Relaxed crystal structures

CdSiP2 (I-42d), relaxed in r2SCANh:
{"group": "I-42d", "cell": {"a": 5.686, "c": 10.465}, "sites": [["Cd", "4a", 0, 0, 0], ["Si", "4b", 0, 0, 0.5], ["P", "8d", 0.2964, 0.25, 0.125]]}

MgSiP2 (I-42d), relaxed in r2SCANh:
{"group": "I-42d", "cell": {"a": 5.715, "c": 10.18}, "sites": [["Mg", "4a", 0, 0, 0], ["Si", "4b", 0, 0, 0.5], ["P", "8d", 0.2927, 0.25, 0.125]]}

GaAlP2 (I-42d), relaxed in r2SCANh:
{"group": "I-42d", "cell": {"a": 5.459, "c": 10.923}, "sites": [["Al", "4a", 0, 0, 0], ["Ga", "4b", 0, 0, 0.5], ["P", "8d", 0.2504, 0.25, 0.125]]}

GaAlP2 (Pmc21), relaxed in r2SCANh:
{"group": "Pmc2_1", "cell": {"a": 3.858, "b": 6.658, "c": 6.343}, "sites": [["Al", "2a", 0, 0.3328, 0], ["Ga", "2b", 0.5, 0.8336, 0.0008], ["P", "2a", 0, 0.3328, 0.3744], ["P", "2b", 0.5, 0.8332, 0.3745]]}

GaAlP2 (P63mc), relaxed in r2SCANh:
{"group": "P6_3mc", "cell": {"a": 3.859, "c": 12.635}, "sites": [["Ga", "2a", 0, 0, 0], ["Al", "2b", "1/3", "2/3", 0.2492], ["P", "2a", 0, 0, 0.1868], ["P", "2b", "1/3", "2/3", 0.4374]]}

CaSiP2 (I-42d), relaxed in r2SCANh:
{"group": "I-42d", "cell": {"a": 6.586, "c": 7.98}, "sites": [["Ca", "4a", 0, 0, 0], ["Si", "4b", 0, 0, 0.5], ["P", "8d", 0.3282, 0.25, 0.125]]}

SrSiP2 (I-42d), relaxed in r2SCANh:
{"group": "I-42d", "cell": {"a": 6.837, "c": 7.852}, "sites": [["Sr", "4a", 0, 0, 0], ["Si", "4b", 0, 0, 0.5], ["P", "8d", 0.3428, 0.25, 0.125]]}

ScAlP2 (I-42d), relaxed in r2SCANh:
{"group": "I-42d", "cell": {"a": 5.812, "c": 10.953}, "sites": [["Sc", "4a", 0, 0, 0], ["Al", "4b", 0, 0, 0.5], ["P", "8d", 0.277, 0.25, 0.125]]}

LiAlP2 (P-421m), relaxed in r2SCANh:
{"group": "P-42_1m", "cell": {"a": 5.514, "c": 4.87}, "sites": [["Al", "2a", 0, 0, 0], ["Li", "2c", 0, 0.5, 0.3116], ["P", "4e", 0.1424, 0.6424, 0.785]]}

GaAlP2 (R3m), relaxed in r2SCANh:
{"group": "R3m", "cell": {"a": 3.856, "c": 37.92}, "sites": [["Ga", "3a", 0, 0, 0], ["Ga", "3a", 0, 0, 0.75], ["Al", "3a", 0, 0, 0.1666], ["Al", "3a", 0, 0, 0.5833], ["P", "3a", 0, 0, 0.0624], ["P", "3a", 0, 0, 0.8125], ["P", "3a", 0, 0, 0.2291], ["P", "3a", 0, 0, 0.6457]]}

GaAlP2 (P3m1), relaxed in r2SCANh:
{"group": "P3m1", "cell": {"a": 3.854, "c": 6.335}, "sites": [["Al", "1b", "1/3", "2/3", 0], ["Ga", "1c", "2/3", "1/3", 0.5014], ["P", "1b", "1/3", "2/3", 0.3752], ["P", "1c", "2/3", "1/3", 0.8754]]}

BeSiP2 (I-42d), relaxed in r2SCANh:
{"group": "I-42d", "cell": {"a": 5.11, "c": 10.185}, "sites": [["Be", "4a", 0, 0, 0], ["Si", "4b", 0, 0, 0.5], ["P", "8d", 0.2369, 0.25, 0.125]]}

GaAlP2 (Pmn21), relaxed in r2SCANh:
{"group": "Pmn2_1", "cell": {"a": 3.876, "b": 6.641, "c": 6.638}, "sites": [["Ga", "2a", 0, 0.0758, 0], ["Al", "2a", 0, 0.4244, 0.3471], ["P", "2a", 0, 0.0654, 0.3599], ["P", "2a", 0, 0.4355, 0.9886]]}

GaAlP2 (P-4m2), relaxed in r2SCANh:
{"group": "P-4m2", "cell": {"a": 3.862, "c": 5.457}, "sites": [["Al", "1a", 0, 0, 0], ["Ga", "1c", 0.5, 0.5, 0.5], ["P", "2g", 0, 0.5, 0.2499]]}
